Relaxed structures: PbZr0.5Hf0.5O3/BaSnO3 on BaSnO3(001)

Each layer is strained to the substrate's lattice, and an alloy is one ordered cell. In a superlattice, the layers' middles were held while the interfaces relaxed.

Bulk PbZr0.5Hf0.5O3, strained in its (001) plane, started from a⁻a⁻c⁺ tilts (PbZr0.5Hf0.5O3), relaxed in r2SCAN:
{"group": "P2_1/c", "cell": {"a": 5.842, "b": 5.842, "c": 10.085, "beta": 125.37}, "sites": [["Hf", "2d", 0.5, 0, 0.5], ["O", "4e", 0.1827, 0.0068, 0.2509], ["O", "4e", 0.259, 0.7201, 0.0372], ["O", "4e", 0.3176, 0.2215, 0.0368], ["Pb", "4e", 0.2585, 0.0111, 0.7505], ["Zr", "2a", 0, 0, 0]]}

Bulk PbZr0.5Hf0.5O3, strained in its (001) plane, started from a⁻a⁻c⁻ tilts (PbZr0.5Hf0.5O3), relaxed in r2SCAN:
{"group": "P-1", "cell": {"a": 5.816, "b": 5.816, "c": 5.821, "alpha": 90.46, "beta": 119.73, "gamma": 119.7}, "sites": [["Hf", "1g", 0, 0.5, 0.5], ["O", "2i", 0.0007, 0.7926, 0.2946], ["O", "2i", 0.0726, 0.7491, 0.8217], ["O", "2i", 0.498, 0.7058, 0.7056], ["Pb", "2i", 0.4832, 0.2497, 0.7329], ["Zr", "1a", 0, 0, 0]]}

A superlattice of the two layers (11 Ba, 7 Hf, 72 O, 13 Pb, 11 Sn and 6 Zr atoms), relaxed in r2SCAN:
120
Lattice="5.842 0 0 0 5.842 0 -0.013 0 49.4474" pbc="T T T"
Sn 5.832 0.016 0
Hf 2.922 2.885 0.009
O 4.364 1.435 0.086
O 4.445 4.336 0.134
O 0.086 0.009 2.081
O 2.85 2.92 2.085
Ba 5.84 2.923 2.09
Ba 2.929 5.829 2.088
Sn 0.009 0.001 4.139
O 4.393 1.469 4.107
Sn 2.918 2.919 4.143
O 4.376 4.39 4.106
O 1.474 1.45 4.179
O 1.454 4.373 4.171
Ba 0 2.921 6.202
O 2.945 2.923 6.203
Ba 2.924 5.841 6.202
O 5.821 5.841 6.203
Sn 0 0 8.263
O 1.46 1.461 8.263
O 4.381 1.46 8.263
Sn 2.921 2.921 8.263
O 1.461 4.382 8.263
O 4.382 4.381 8.263
O 0 0 10.328
Ba 2.921 0 10.328
Ba 0 2.921 10.328
O 2.921 2.921 10.328
Sn 0 0 12.394
O 1.46 1.461 12.394
O 4.381 1.46 12.394
Sn 2.921 2.921 12.394
O 1.461 4.382 12.394
O 4.382 4.381 12.394
O 0 0 14.46
Ba 2.921 0 14.46
Ba 0 2.921 14.46
O 2.921 2.921 14.46
Sn 0.005 0 16.52
O 1.451 1.471 16.506
O 4.374 1.454 16.545
Sn 2.917 2.922 16.521
O 1.469 4.391 16.498
O 4.391 4.373 16.54
Ba 2.923 0.003 18.589
Ba 0 2.924 18.569
O 2.861 2.93 18.584
O 0.057 5.831 18.582
Sn -0.001 0.003 20.641
O 4.423 1.501 20.556
Sn 2.93 2.925 20.645
O 4.34 4.423 20.596
O 1.504 1.417 20.71
O 1.428 4.349 20.715
Pb 3.005 0.067 22.647
O 5.638 0.01 22.685
O 3.045 2.838 22.69
Ba 0.016 2.944 22.661
O 1.716 4.605 24.529
O 1.269 1.66 24.697
Zr 0.024 0.014 24.773
Hf 2.909 2.898 24.767
O 4.177 1.247 24.883
O 4.61 4.141 24.931
Pb 5.806 3.049 26.835
O 2.626 3.129 26.82
O 0.357 5.638 26.839
Pb 2.838 5.641 26.778
O 4.224 1.284 28.629
O 4.592 4.186 28.646
Hf 5.813 0.026 28.898
Zr 2.934 2.884 28.903
O 1.291 1.617 29.115
O 1.646 4.564 29.181
Pb 0.016 3.054 30.922
O 5.478 5.723 30.934
Pb 2.846 5.795 30.933
O 3.314 2.984 30.956
O 1.291 1.635 32.695
O 1.636 4.548 32.698
Zr -0.005 0 33.001
Hf 2.916 2.921 33.001
O 4.196 1.294 33.304
O 4.541 4.207 33.307
O 2.516 2.961 35.049
O 0.393 0.04 35.065
Pb 5.789 2.856 35.061
Pb 2.962 5.777 35.053
O 4.21 1.286 36.807
O 4.555 4.215 36.81
Hf -0.007 0 37.113
Zr 2.914 2.921 37.113
O 1.273 1.627 37.416
O 1.618 4.556 37.419
Pb 2.866 0.065 39.172
O 3.312 2.881 39.176
Pb 0.039 2.986 39.165
O 5.435 5.802 39.161
O 1.646 4.555 40.929
O 1.307 1.622 40.954
Zr 5.803 0.032 41.21
Hf 2.924 2.907 41.203
O 4.211 1.308 41.49
O 4.559 4.193 41.476
Pb 5.761 3.046 43.281
O 2.615 3.107 43.278
Pb 2.814 5.625 43.314
O 0.351 5.679 43.294
O 4.173 1.235 45.186
O 4.654 4.127 45.157
Hf -0.011 0.031 45.341
Zr 2.874 2.852 45.331
O 1.234 1.666 45.515
O 1.738 4.653 45.529
O 3.19 3.114 47.398
Pb 5.672 3.123 47.426
Pb 2.856 5.644 47.432
O 5.625 5.642 47.397
O 1.405 1.495 49.376
O 1.509 4.452 49.354
